Relaxed point defects in P2SeS3Br2Zn8 (P-4)

Each is one defect in a periodic cell, named by the atoms that it adds and removes. Nearby atoms may have rearranged, and its site needn't be the most stable one. Unless it was free, the lattice is the bulk crystal's, which may come from another functional.

One interstitial P atom (Br8P9S12Se4Zn32, charge -1), relaxed in r2SCAN:
65
Lattice="-11.202 0 0 0 -11.202 0 -5.601 -5.601 11.0654" pbc="T T T"
P -0.071 -5.582 0.031
P -11.18 -0.008 0.001
P -5.581 -0.074 0.094
Zn -7.087 -6.729 1.11
Zn -4.127 -4.456 1.12
Zn -9.685 -4.392 1.135
Zn -4.099 -9.989 1.233
Zn -1.572 -6.768 1.229
Zn -9.681 -10.046 1.255
Zn -7.093 -1.294 1.252
Zn -1.475 -1.176 1.268
S -8.342 -11.224 2.743
Br -11.163 -8.326 2.68
Br -5.562 -8.335 2.675
S -2.863 -5.584 2.731
S -8.342 -5.523 2.661
Br -11.179 -2.792 2.739
S -2.798 -11.168 2.758
Br -5.55 -2.835 2.751
Zn -7.129 -9.905 4.231
Zn -9.548 -6.833 4.161
Zn -12.761 -4.326 4.203
Zn -7.164 -4.272 4.248
Zn -3.969 -12.416 4.333
Zn -12.796 -9.86 4.293
Zn -4.046 -6.849 4.287
Zn -9.572 -12.389 4.391
P -10.959 -10.803 5.309
P -8.152 -8.199 5.345
S -11.179 -5.621 5.373
P -2.816 -2.856 5.436
S -5.603 -11.197 5.474
P -2.857 -8.372 5.485
S -5.57 -5.513 5.463
P -8.392 -2.801 5.488
Zn -9.766 -9.222 6.494
Zn -12.486 -7.164 6.615
Zn -9.867 -4.114 6.634
Zn -6.896 -12.771 6.72
Zn -4.36 -9.586 6.72
Zn -6.766 -7.058 6.71
Zn -4.324 -3.996 6.704
Zn -12.61 -13.274 6.959
S -11.518 -11.386 7.239
S -11.082 -8.194 8.145
S -5.62 -14.029 8.235
Br -8.248 -11.131 8.19
S -5.609 -8.329 8.245
Br -14.032 -5.611 8.221
Br -8.325 -5.604 8.232
S -11.16 -14.444 8.339
Br -14.463 -11.126 8.396
Zn -12.255 -9.811 9.379
Zn -10.102 -12.737 9.548
Zn -6.749 -9.711 9.734
Zn -6.751 -15.322 9.807
Zn -15.769 -12.71 9.834
Zn -15.608 -7.116 9.824
Zn -9.989 -7.027 9.793
Zn -12.449 -15.507 9.902
P -11.193 -11.212 10.867
Se -13.902 -8.455 10.905
Se -14.028 -14.01 11.01
Se -8.425 -13.987 10.965
Se -8.378 -8.389 11.024

One interstitial P atom (Br8P9S12Se4Zn32, charge -3), loosely relaxed in r2SCAN:
65
Lattice="-11.202 0 0 0 -11.202 0 -5.601 -5.601 11.0654" pbc="T T T"
P -11.181 -11.136 0.147
Se -8.545 -8.502 0.216
Zn -4.142 -9.885 1.056
Zn -7.148 -6.759 1.135
Zn -1.584 -6.543 1.107
Zn -4.153 -4.42 1.12
Zn -6.895 -1.246 1.249
Zn -1.607 -1.132 1.204
Zn -9.643 -4.374 1.292
Zn -10.014 -10.42 2.029
S -3.014 -11.162 2.641
Br -5.581 -8.329 2.698
Br -11.383 -7.821 2.666
S -2.89 -5.484 2.738
Br -11.257 -2.87 2.701
S -8.056 -11.433 2.847
S -8.32 -5.536 2.786
Br -5.525 -2.884 2.808
P -10.88 -10.614 4.18
Zn -12.978 -9.879 4.166
Zn -9.604 -6.872 4.239
Zn -4.073 -6.816 4.243
Zn -4.029 -12.427 4.3
Zn -7.184 -9.93 4.308
Zn -12.763 -4.268 4.257
Zn -7.193 -4.264 4.357
Zn -9.755 -12.474 4.745
P -2.882 -8.349 5.437
P -13.961 -13.928 5.481
P -8.334 -8.334 5.492
S -11.192 -5.561 5.482
S -5.572 -5.522 5.516
S -5.56 -11.19 5.551
P -8.394 -14.045 5.671
Zn -10.119 -9.641 6.216
Zn -12.503 -7.163 6.596
Zn -4.324 -9.566 6.726
Zn -6.835 -7.132 6.705
Zn -4.254 -3.961 6.711
Zn -6.864 -12.753 6.835
Zn -12.464 -12.93 6.865
Zn -9.949 -4.063 6.852
S -10.65 -11.674 7.205
S -11.214 -8.337 8.089
Br -14.077 -5.612 8.226
S -5.512 -14.016 8.298
Br -14.115 -11.155 8.284
Br -7.855 -11.037 8.32
S -5.481 -8.215 8.256
Br -8.289 -5.601 8.297
S -11.435 -14.425 8.406
Zn -10.3 -12.555 9.351
Zn -12.354 -9.641 9.65
Zn -10.013 -7.092 9.607
Zn -6.564 -9.557 9.772
Zn -15.593 -12.705 9.895
Zn -15.595 -6.959 9.889
Zn -12.612 -15.473 10.038
Zn -6.689 -15.174 9.969
Se -8.486 -13.806 10.867
P -11.259 -11.181 10.941
P -16.712 -11.084 11.048
Se -13.949 -8.355 11.029
Se -8.408 -8.396 10.95
P -11.127 -5.683 10.985

One interstitial P atom (Br8P9S12Se4Zn32, charge +2, atomic moments summing to 0.6 μB), relaxed in r2SCAN:
65
Lattice="-11.202 0 0 0 -11.202 0 -5.601 -5.601 11.0654" pbc="T T T"
P -11.202 -11.157 0.049
P -5.6 -11.21 0.05
Se -2.754 -2.827 0.006
Se -2.783 -8.334 0.1
P -5.582 -5.56 0.089
Se -8.422 -2.757 0.058
P -11.118 -5.635 0.182
Se -8.397 -8.36 0.257
Zn -4.089 -10.036 1.292
Zn -4.093 -4.367 1.336
Zn -7.067 -1.179 1.341
Zn -1.52 -1.139 1.27
Zn -9.728 -10.165 1.45
Zn -7.027 -6.639 1.447
Zn -9.632 -4.343 1.403
Zn -1.55 -6.754 1.473
S -2.825 -11.23 2.844
Br -5.614 -8.424 2.789
Br -11.294 -2.825 2.831
S -8.356 -11.248 2.901
Br -11.232 -8.399 2.873
S -8.454 -5.6 2.905
S -2.797 -5.468 2.929
Br -5.595 -2.789 2.883
Zn -9.705 -12.515 4.31
Zn -4.016 -6.941 4.271
Zn -4.068 -12.463 4.379
Zn -12.832 -9.933 4.367
Zn -7.215 -9.862 4.378
Zn -9.699 -6.888 4.422
Zn -7.22 -4.325 4.406
Zn -12.797 -4.271 4.541
S -5.686 -5.782 5.434
S -11.21 -11.2 5.525
P -2.807 -8.379 5.541
P -8.524 -2.828 5.519
S -5.626 -11.15 5.564
P -8.461 -8.403 5.59
S -11.236 -5.579 5.651
P -14.103 -13.919 5.761
Zn -7.058 -12.67 6.58
Zn -4.408 -4.318 6.574
Zn -4.373 -9.512 6.725
Zn -12.347 -12.757 6.77
Zn -9.967 -9.619 6.78
Zn -12.507 -7.198 6.788
Zn -6.994 -7.211 6.856
Zn -9.886 -4.072 6.871
S -5.92 -14.26 7.849
Zn -15.153 -13.124 7.999
Br -13.906 -11.031 8.231
Br -8.391 -11.215 8.331
S -11.215 -8.388 8.318
S -5.619 -8.414 8.338
Br -14.052 -5.568 8.318
Br -8.415 -5.611 8.337
S -11.198 -13.982 8.356
Zn -12.356 -15.341 9.821
Zn -6.757 -9.797 9.811
Zn -15.672 -7.063 9.845
Zn -9.987 -7.05 9.782
Zn -10.03 -12.665 9.893
Zn -12.294 -9.597 9.956
Zn -6.403 -14.88 10.11
P -15.936 -13.072 10.451

One interstitial P atom (Br8P9S12Se4Zn32, charge -2, atomic moments summing to 0.5 μB), loosely relaxed in r2SCAN:
65
Lattice="-11.202 0 0 0 -11.202 0 -5.601 -5.601 11.0654" pbc="T T T"
P -11.189 -11.145 0.108
Se -8.541 -8.514 0.255
Zn -4.082 -9.903 1.111
Zn -1.642 -6.547 1.076
Zn -4.168 -4.415 1.131
Zn -7.154 -6.754 1.178
Zn -6.862 -1.339 1.207
Zn -1.565 -1.137 1.231
Zn -9.685 -4.369 1.29
Zn -9.912 -10.329 1.87
S -2.88 -11.104 2.716
Br -5.577 -8.348 2.734
Br -11.431 -7.83 2.665
S -2.908 -5.496 2.741
S -8.007 -11.433 2.776
S -8.351 -5.523 2.79
Br -5.514 -2.886 2.823
Br -11.225 -2.82 2.753
P -10.8 -10.658 4.041
Zn -12.849 -9.728 4.215
Zn -9.665 -6.837 4.217
Zn -12.784 -4.267 4.243
Zn -3.987 -12.38 4.309
Zn -7.135 -9.937 4.266
Zn -4.056 -6.836 4.265
Zn -7.176 -4.285 4.363
Zn -9.495 -12.463 4.528
P -8.449 -8.407 5.397
P -2.821 -13.969 5.473
S -5.554 -11.17 5.544
P -2.855 -8.33 5.511
S -5.611 -5.594 5.524
S -11.204 -5.537 5.482
P -8.363 -14.046 5.672
Zn -10.066 -9.656 6.479
Zn -6.951 -7.192 6.677
Zn -12.497 -7.109 6.657
Zn -4.32 -3.997 6.716
Zn -6.846 -12.736 6.83
Zn -4.308 -9.583 6.757
Zn -9.975 -4.017 6.829
Zn -12.559 -12.964 6.873
S -10.721 -11.71 7.121
S -11.21 -8.315 8.157
S -5.542 -8.234 8.217
Br -14.064 -5.603 8.248
Br -8.321 -5.617 8.246
S -5.533 -14.007 8.309
Br -14.123 -11.179 8.315
Br -7.914 -11.012 8.295
S -11.456 -14.407 8.404
Zn -10.345 -12.521 9.312
Zn -12.372 -9.646 9.692
Zn -9.965 -7.075 9.653
Zn -6.581 -9.571 9.766
Zn -15.631 -6.964 9.828
Zn -15.611 -12.725 9.924
Zn -6.714 -15.173 9.967
Zn -12.572 -15.464 10.079
Se -8.516 -13.813 10.849
P -11.268 -11.195 10.955
Se -13.996 -8.361 11.009
Se -8.384 -8.397 10.992
P -11.09 -5.679 11.032
P -16.745 -11.098 11.051

One interstitial Zn atom (Br8P8S12Se4Zn33, charge +2), relaxed in r2SCAN:
65
Lattice="-11.202 0 0 0 -11.202 0 -5.601 -5.601 11.0654" pbc="T T T"
Se -8.395 -8.403 0.013
Se -2.795 -2.807 0.034
P -5.599 -0.026 0.002
P -11.219 -5.604 0.05
Zn -3.939 -10.117 1.195
Zn -7.121 -6.627 1.245
Zn -9.853 -10.033 1.305
Zn -1.506 -6.801 1.291
Zn -4.09 -4.457 1.284
Zn -9.716 -4.438 1.296
Zn -7.044 -1.414 1.267
Zn -1.466 -1.205 1.307
Zn -6.951 -9.872 1.363
S -8.339 -11.212 2.781
S -2.778 -11.23 2.821
Br -11.197 -8.421 2.801
Br -5.592 -8.422 2.827
S -8.41 -5.592 2.827
S -2.781 -5.602 2.82
Br -11.162 -2.784 2.804
Br -5.582 -2.818 2.802
Zn -12.79 -9.91 4.339
Zn -9.613 -6.898 4.347
Zn -12.747 -4.318 4.333
Zn -7.172 -4.326 4.346
Zn -9.699 -12.543 4.442
Zn -3.999 -12.499 4.357
Zn -7.202 -9.998 4.526
Zn -3.92 -6.773 4.463
P -8.367 -14.004 5.546
S -11.182 -5.611 5.531
P -13.979 -2.818 5.528
S -11.208 -11.183 5.553
S -5.563 -11.237 5.584
P -13.996 -8.409 5.558
P -8.417 -8.404 5.571
S -5.605 -5.6 5.567
Zn -12.496 -12.781 6.729
Zn -12.46 -7.184 6.723
Zn -9.899 -4.031 6.72
Zn -4.296 -4.01 6.731
Zn -6.884 -12.785 6.777
Zn -9.914 -9.626 6.786
Zn -4.299 -9.62 6.771
Zn -6.866 -7.213 6.754
S -11.183 -14.002 8.238
S -5.586 -14.027 8.272
Br -14 -11.238 8.29
Br -8.392 -11.207 8.294
S -11.211 -8.385 8.287
S -5.595 -8.42 8.284
Br -13.989 -5.614 8.286
Br -8.425 -5.612 8.291
Zn -12.365 -15.365 9.639
Zn -15.731 -12.594 9.712
Zn -9.938 -7.149 9.748
Zn -6.75 -15.324 9.803
Zn -10.03 -12.713 9.785
Zn -12.347 -9.738 9.788
Zn -6.762 -9.712 9.822
Zn -15.635 -7.113 9.806
Se -8.386 -14.012 11.041
Se -14.013 -8.463 11.029
P -11.163 -11.206 11.051
P -5.622 -5.641 11.058

One interstitial Zn atom (Br8P8S12Se4Zn33, charge +1, atomic moments summing to 0.6 μB), loosely relaxed in r2SCAN:
65
Lattice="-11.202 0 0 0 -11.202 0 -5.601 -5.601 11.0654" pbc="T T T"
Se -8.397 -8.418 0.05
P -11.212 -5.612 0.037
Se -2.797 -2.813 0.035
P -5.624 -0.034 0.027
Zn -3.996 -10.082 1.233
Zn -9.829 -10.08 1.299
Zn -1.499 -6.794 1.292
Zn -7.084 -6.67 1.29
Zn -9.707 -4.452 1.285
Zn -4.089 -4.469 1.288
Zn -7.112 -1.381 1.274
Zn -1.496 -1.178 1.285
Zn -6.853 -9.851 1.603
S -8.544 -11.394 2.793
S -2.79 -11.216 2.826
Br -11.199 -8.424 2.79
Br -5.334 -8.078 2.819
S -8.407 -5.587 2.831
S -2.732 -5.559 2.822
Br -11.218 -2.83 2.78
Br -5.596 -2.816 2.798
Zn -7.224 -10.005 4.275
Zn -9.615 -6.903 4.343
Zn -12.732 -4.295 4.349
Zn -9.752 -12.62 4.407
Zn -4.01 -12.493 4.364
Zn -12.784 -9.908 4.352
Zn -3.888 -6.755 4.445
Zn -7.173 -4.334 4.374
S -5.608 -11.204 5.511
P -8.374 -8.442 5.483
S -11.175 -5.615 5.544
P -13.985 -2.808 5.547
S -11.22 -11.211 5.565
P -13.969 -8.39 5.576
S -5.585 -5.585 5.589
P -8.396 -2.827 5.574
Zn -6.888 -12.769 6.738
Zn -9.877 -9.645 6.72
Zn -4.319 -9.617 6.72
Zn -6.867 -7.224 6.709
Zn -12.5 -12.784 6.769
Zn -12.435 -7.191 6.753
Zn -9.897 -4.058 6.768
Zn -4.299 -4 6.757
S -11.194 -14.02 8.273
S -5.593 -13.997 8.266
Br -14.011 -11.224 8.284
Br -8.389 -11.21 8.283
S -11.153 -8.405 8.265
S -5.611 -8.432 8.262
Br -13.987 -5.611 8.299
Br -8.411 -5.648 8.293
Zn -12.389 -15.349 9.719
Zn -6.76 -15.315 9.774
Zn -10.032 -12.71 9.803
Zn -15.681 -12.644 9.762
Zn -12.332 -9.729 9.755
Zn -6.761 -9.714 9.822
Zn -15.652 -7.12 9.786
Zn -9.969 -7.137 9.782
Se -8.386 -14.019 11.044
P -11.182 -11.195 11.048
Se -14.017 -8.471 10.999
P -5.637 -5.634 11.032

Br in place of one S atom (Br9P8S11Se4Zn32, charge +1), relaxed in r2SCAN:
64
Lattice="-11.202 0 0 0 -11.202 0 -5.601 -5.601 11.0654" pbc="T T T"
Se -8.405 -8.395 0.009
P -5.604 -5.601 0.023
Se -2.799 -2.81 0.008
P -5.607 -0.003 0.003
Zn -9.711 -10.047 1.238
Zn -4.131 -10.015 1.241
Zn -7.088 -1.187 1.243
Zn -1.497 -1.157 1.24
Zn -7.102 -6.765 1.283
Zn -1.504 -6.76 1.254
Zn -9.7 -4.455 1.252
Zn -4.105 -4.442 1.287
S -8.382 -11.191 2.772
S -2.833 -11.211 2.769
Br -11.204 -8.402 2.784
Br -5.595 -8.399 2.796
S -8.41 -5.595 2.809
S -2.794 -5.61 2.808
Br -11.202 -2.799 2.78
Br -5.61 -2.794 2.796
Zn -9.449 -12.689 4.123
Zn -12.964 -9.721 4.119
Zn -4.039 -12.48 4.327
Zn -7.168 -9.924 4.322
Zn -9.632 -6.865 4.338
Zn -4.036 -6.866 4.336
Zn -12.783 -4.335 4.338
Zn -7.176 -4.334 4.339
Br -11.198 -11.198 5.524
S -5.602 -11.2 5.522
P -8.37 -8.375 5.493
S -11.205 -5.601 5.538
S -5.606 -5.603 5.531
P -2.833 -2.821 5.498
P -2.827 -8.368 5.562
P -8.379 -2.832 5.57
Zn -6.87 -12.771 6.729
Zn -4.337 -9.622 6.728
Zn -12.482 -7.168 6.739
Zn -6.872 -7.17 6.73
Zn -9.922 -4.038 6.745
Zn -4.336 -4.03 6.723
Zn -12.687 -12.962 6.951
Zn -9.706 -9.431 6.96
S -11.189 -14.026 8.296
S -5.594 -13.991 8.253
Br -14.004 -11.202 8.274
Br -8.404 -11.202 8.281
S -11.217 -8.376 8.296
S -5.605 -8.402 8.255
Br -13.997 -5.588 8.261
Br -8.404 -5.607 8.267
Zn -12.381 -15.317 9.833
Zn -6.756 -15.296 9.786
Zn -15.652 -12.71 9.819
Zn -10.046 -12.695 9.835
Zn -12.361 -9.709 9.832
Zn -6.748 -9.691 9.812
Zn -15.637 -7.096 9.785
Zn -10.021 -7.081 9.829
P -5.604 -5.6 11.045
Se -8.395 -14.003 11.055
P -5.606 -11.203 11.064
Se -14.013 -8.407 11.056

Br in place of one Se atom (Br9P8S12Se3Zn32, charge +1), relaxed in r2SCAN:
64
Lattice="-11.202 0 0 0 -11.202 0 -5.601 -5.601 11.0654" pbc="T T T"
P -11.2 -5.59 0.028
P -5.599 -0.019 0.036
Zn -1.511 -1.165 1.25
Zn -4.089 -10.042 1.264
Zn -1.511 -6.768 1.258
Zn -9.701 -4.417 1.282
Zn -4.105 -4.449 1.253
Zn -7.112 -1.184 1.276
Zn -9.845 -10.154 1.414
Zn -6.959 -6.643 1.416
S -8.389 -11.202 2.822
S -2.797 -11.202 2.802
Br -11.186 -8.402 2.774
Br -5.614 -8.389 2.772
S -8.414 -5.597 2.822
S -2.807 -5.61 2.796
Br -11.203 -2.787 2.771
Br -5.607 -2.809 2.77
Zn -9.637 -12.496 4.338
Zn -4.033 -12.494 4.316
Zn -12.792 -9.926 4.341
Zn -4.012 -6.875 4.348
Zn -12.785 -4.323 4.316
Zn -7.175 -4.305 4.345
Zn -7.181 -9.906 4.355
Zn -9.62 -6.892 4.358
P -8.404 -13.999 5.529
S -11.204 -11.203 5.536
S -5.603 -11.205 5.524
P -2.798 -8.4 5.531
S -11.203 -5.6 5.524
S -5.602 -5.6 5.533
P -2.805 -2.804 5.506
P -8.399 -8.399 5.551
Zn -12.5 -12.787 6.705
Zn -6.897 -12.772 6.724
Zn -9.914 -9.622 6.746
Zn -4.322 -9.615 6.719
Zn -12.482 -7.182 6.722
Zn -6.883 -7.174 6.744
Zn -9.91 -4.026 6.721
Zn -4.312 -4.018 6.71
S -11.204 -13.99 8.241
S -5.606 -14.014 8.241
Br -14.006 -11.213 8.278
Br -8.392 -11.202 8.284
S -11.204 -8.392 8.261
S -5.594 -8.403 8.259
Br -13.991 -5.58 8.282
Br -8.412 -5.596 8.276
Zn -12.234 -15.447 9.658
Zn -15.75 -12.569 9.655
Zn -6.784 -15.301 9.782
Zn -10.016 -12.71 9.783
Zn -12.361 -9.684 9.803
Zn -6.754 -9.693 9.81
Zn -15.638 -7.11 9.802
Zn -10.034 -7.105 9.81
P -11.192 -11.207 11.026
P -5.616 -5.6 11.033
Br -14.006 -14.004 11.052
Se -8.401 -14.007 11.059
Se -14.005 -8.403 11.063
Se -8.405 -8.412 11.063

Br in place of one P atom (Br9P7S12Se4Zn32, charge +2), relaxed in r2SCAN:
64
Lattice="-11.202 0 0 0 -11.202 0 -5.601 -5.601 11.0654" pbc="T T T"
P -5.602 -11.204 0.015
Se -2.819 -8.401 0.045
Se -8.374 -2.802 0.042
Zn -9.699 -4.47 1.249
Zn -4.136 -10.046 1.292
Zn -7.091 -6.761 1.271
Zn -1.5 -6.732 1.254
Zn -4.114 -4.454 1.272
Zn -7.065 -1.158 1.301
Zn -9.521 -9.765 1.505
Zn -1.702 -1.455 1.527
S -8.412 -11.227 2.825
S -2.788 -11.167 2.827
Br -11.215 -8.433 2.764
Br -5.611 -8.414 2.773
S -8.41 -5.607 2.795
S -2.795 -5.602 2.798
Br -11.187 -2.767 2.767
Br -5.584 -2.79 2.776
Zn -4.03 -12.496 4.342
Zn -7.172 -9.91 4.35
Zn -4.023 -6.905 4.303
Zn -7.182 -4.312 4.3
Zn -9.629 -12.475 4.4
Zn -12.764 -9.932 4.407
Zn -9.603 -6.867 4.352
Zn -12.806 -4.348 4.357
P -13.99 -13.997 5.532
S -5.598 -11.204 5.527
P -8.409 -8.405 5.533
P -2.803 -8.39 5.532
S -11.197 -5.601 5.529
S -5.597 -5.602 5.485
P -8.388 -2.813 5.528
S -11.195 -11.204 5.578
Zn -6.891 -12.77 6.719
Zn -4.308 -9.631 6.718
Zn -12.45 -7.206 6.707
Zn -6.872 -7.164 6.662
Zn -9.938 -3.994 6.712
Zn -4.324 -4.036 6.669
Zn -12.495 -12.781 6.761
Zn -9.898 -9.618 6.765
S -5.571 -14.01 8.235
S -5.624 -8.385 8.234
S -11.198 -14.006 8.268
Br -14.012 -11.192 8.28
Br -8.389 -11.212 8.278
S -11.199 -8.395 8.269
Br -14.021 -5.593 8.285
Br -8.372 -5.61 8.286
Zn -7.042 -15.11 9.549
Zn -15.343 -7.292 9.541
Zn -12.324 -15.296 9.821
Zn -15.647 -12.669 9.772
Zn -10.042 -12.688 9.789
Zn -12.351 -9.717 9.789
Zn -6.745 -9.736 9.766
Zn -10.072 -7.101 9.817
Se -14.003 -13.985 11.014
Se -8.397 -8.428 11.013
Br -5.601 -5.6 11.048
P -11.203 -11.208 11.063
P -5.6 -11.203 11.054

Br in place of one Zn atom (Br9P8S12Se4Zn31, charge +1), loosely relaxed in r2SCAN:
64
Lattice="-11.202 0 0 0 -11.202 0 -5.601 -5.601 11.0654" pbc="T T T"
P -5.617 -11.193 0.03
Se -2.789 -8.398 0.047
P -0.045 -5.581 0.027
Se -2.786 -2.745 0.007
Br -9.572 -10.276 0.845
Zn -9.704 -4.45 1.25
Zn -4.111 -10.042 1.286
Zn -4.115 -4.399 1.274
Zn -7.05 -1.235 1.291
Zn -1.481 -6.762 1.355
Zn -7.042 -6.702 1.354
Zn -1.506 -1.19 1.388
S -2.786 -11.164 2.835
Br -5.636 -8.398 2.787
S -8.423 -5.587 2.822
S -2.842 -5.57 2.811
Br -11.216 -2.781 2.802
Br -5.56 -2.829 2.795
Br -11.317 -8.276 2.884
S -8.299 -11.493 3
Zn -4 -12.485 4.348
Zn -12.772 -9.838 4.348
Zn -9.688 -6.911 4.313
Zn -4.04 -6.868 4.334
Zn -7.184 -4.322 4.339
Zn -7.222 -9.965 4.363
Zn -12.815 -4.326 4.353
Zn -9.711 -12.544 4.467
S -5.599 -11.225 5.532
P -8.422 -8.4 5.5
S -11.215 -5.586 5.544
S -5.617 -5.6 5.542
P -14.001 -13.997 5.556
S -11.232 -11.177 5.564
P -2.837 -8.375 5.553
P -8.373 -2.824 5.578
Zn -9.909 -9.604 6.74
Zn -4.332 -9.636 6.706
Zn -12.493 -7.177 6.73
Zn -6.904 -7.195 6.695
Zn -9.924 -4.04 6.721
Zn -4.32 -4.025 6.727
Zn -12.497 -12.769 6.754
Zn -6.877 -12.772 6.752
S -11.149 -13.981 8.236
Br -14 -11.142 8.244
S -5.654 -8.457 8.213
S -5.599 -14.008 8.276
Br -8.399 -11.194 8.28
S -11.191 -8.376 8.265
Br -14.02 -5.594 8.298
Br -8.387 -5.603 8.287
Zn -15.696 -12.572 9.725
Zn -15.579 -7.233 9.658
Zn -12.275 -15.305 9.752
Zn -6.85 -15.254 9.759
Zn -9.987 -12.699 9.79
Zn -12.351 -9.695 9.781
Zn -6.793 -9.699 9.815
Zn -10.052 -7.073 9.821
Se -13.84 -13.739 10.812
P -5.689 -5.765 10.884
P -11.183 -11.2 11.036
Se -13.998 -8.415 11.058

Br in place of one Zn atom (Br9P8S12Se4Zn31, charge -1), relaxed in r2SCAN:
64
Lattice="-11.202 0 0 0 -11.202 0 -5.601 -5.601 11.0654" pbc="T T T"
P -5.614 -11.193 0.023
Se -8.382 -8.408 0.024
Se -2.808 -8.4 0.01
Se -8.402 -2.841 0.004
Se -2.781 -2.818 0.016
P -11.169 -5.633 0.069
P -5.589 -5.604 0.055
Zn -9.689 -10.085 1.219
Zn -7.075 -1.233 1.229
Zn -4.142 -10.01 1.296
Zn -7.071 -6.791 1.322
Zn -1.512 -6.777 1.254
Zn -9.661 -4.473 1.303
Zn -4.089 -4.419 1.304
Zn -1.504 -1.149 1.252
S -8.442 -11.331 2.728
Br -11.316 -8.469 2.687
S -2.805 -11.19 2.801
Br -5.615 -8.432 2.835
S -2.731 -5.577 2.796
Br -11.189 -2.802 2.788
Br -5.564 -2.726 2.759
S -8.387 -5.621 2.854
Zn -7.205 -10.097 4.232
Zn -9.799 -6.93 4.204
Zn -9.642 -12.538 4.338
Zn -4.014 -12.462 4.347
Zn -12.81 -9.918 4.349
Zn -3.929 -6.782 4.402
Zn -12.757 -4.292 4.357
Zn -7.121 -4.338 4.405
P -8.751 -8.717 5.236
S -5.264 -5.229 5.406
P -13.885 -13.891 5.53
S -11.192 -11.19 5.523
S -5.61 -11.183 5.541
P -8.395 -2.814 5.548
P -14.007 -8.398 5.561
S -11.191 -5.613 5.558
Br -7.221 -7.182 5.82
Zn -6.883 -12.779 6.734
Zn -12.422 -12.716 6.778
Zn -4.383 -9.52 6.791
Zn -12.492 -7.184 6.771
Zn -9.858 -4.044 6.81
Zn -4.175 -3.822 6.797
Zn -9.973 -9.689 6.884
S -11.19 -13.981 8.283
S -5.59 -13.953 8.296
Br -13.97 -11.204 8.29
Br -8.413 -11.21 8.302
S -11.197 -8.382 8.326
S -5.619 -8.448 8.336
Br -13.977 -5.575 8.294
Br -8.515 -5.496 8.415
Zn -12.356 -15.31 9.796
Zn -6.794 -15.331 9.772
Zn -15.613 -12.68 9.834
Zn -10.037 -12.69 9.831
Zn -12.36 -9.73 9.836
Zn -15.691 -7.177 9.804
Zn -9.988 -7.05 9.842
Zn -6.644 -9.694 9.882
P -5.602 -5.612 11.036

Br in place of one Zn atom (Br9P8S12Se4Zn31, charge -3), loosely relaxed in r2SCAN:
64
Lattice="-11.202 0 0 0 -11.202 0 -5.601 -5.601 11.0654" pbc="T T T"
P -11.193 -0.02 0.007
P -11.125 -5.652 0.095
P -5.603 -5.593 0.062
Se -8.433 -2.817 0.172
Zn -4.059 -10.151 1.028
Zn -1.508 -1.181 1.248
Zn -9.704 -10.053 1.269
Zn -7.043 -6.864 1.3
Zn -1.443 -6.84 1.281
Zn -4.096 -4.419 1.309
Zn -7.037 -1.092 1.257
Zn -9.652 -4.536 1.415
Br -5.569 -8.657 2.197
S -2.847 -11.219 2.737
Br -5.565 -2.625 2.67
S -8.367 -11.149 2.814
Br -11.21 -8.457 2.757
S -2.713 -5.6 2.763
Br -11.188 -2.829 2.789
S -8.362 -5.742 2.925
Zn -12.849 -9.913 4.235
Zn -9.583 -12.489 4.282
Zn -4.048 -12.476 4.354
Zn -7.2 -4.359 4.423
Zn -12.808 -4.3 4.379
Zn -9.563 -7.012 4.545
Zn -3.926 -6.712 4.478
Zn -7.462 -9.897 4.671
Br -6.053 -7.736 5.117
S -5.172 -4.848 5.176
S -11.324 -11.332 5.37
P -8.428 -13.993 5.544
P -13.907 -8.379 5.533
P -13.875 -13.868 5.561
S -5.644 -11.234 5.568
S -11.206 -5.563 5.578
P -8.747 -8.526 5.963
Zn -10.5 -9.637 6.599
Zn -4.549 -9.328 6.585
Zn -6.908 -12.787 6.776
Zn -12.421 -12.744 6.832
Zn -12.454 -7.156 6.773
Zn -9.883 -4.028 6.812
Zn -4.192 -3.752 6.837
Br -8.386 -5.592 8.229
S -11.153 -13.962 8.321
S -5.6 -13.954 8.325
Br -8.37 -11.263 8.347
Br -13.961 -11.224 8.318
Br -14.032 -5.582 8.273
S -11.399 -8.463 8.379
S -5.643 -8.428 8.378
Zn -6.776 -15.406 9.721
Zn -9.941 -7.2 9.656
Zn -12.355 -15.341 9.764
Zn -15.588 -12.674 9.819
Zn -9.967 -12.636 9.846
Zn -6.647 -9.787 9.844
Zn -12.484 -9.744 9.938
Zn -15.704 -7.238 9.886
P -11.172 -5.724 10.873
Se -13.999 -14.042 11.033
Se -8.323 -14.029 11.006
Se -8.361 -8.455 11.044
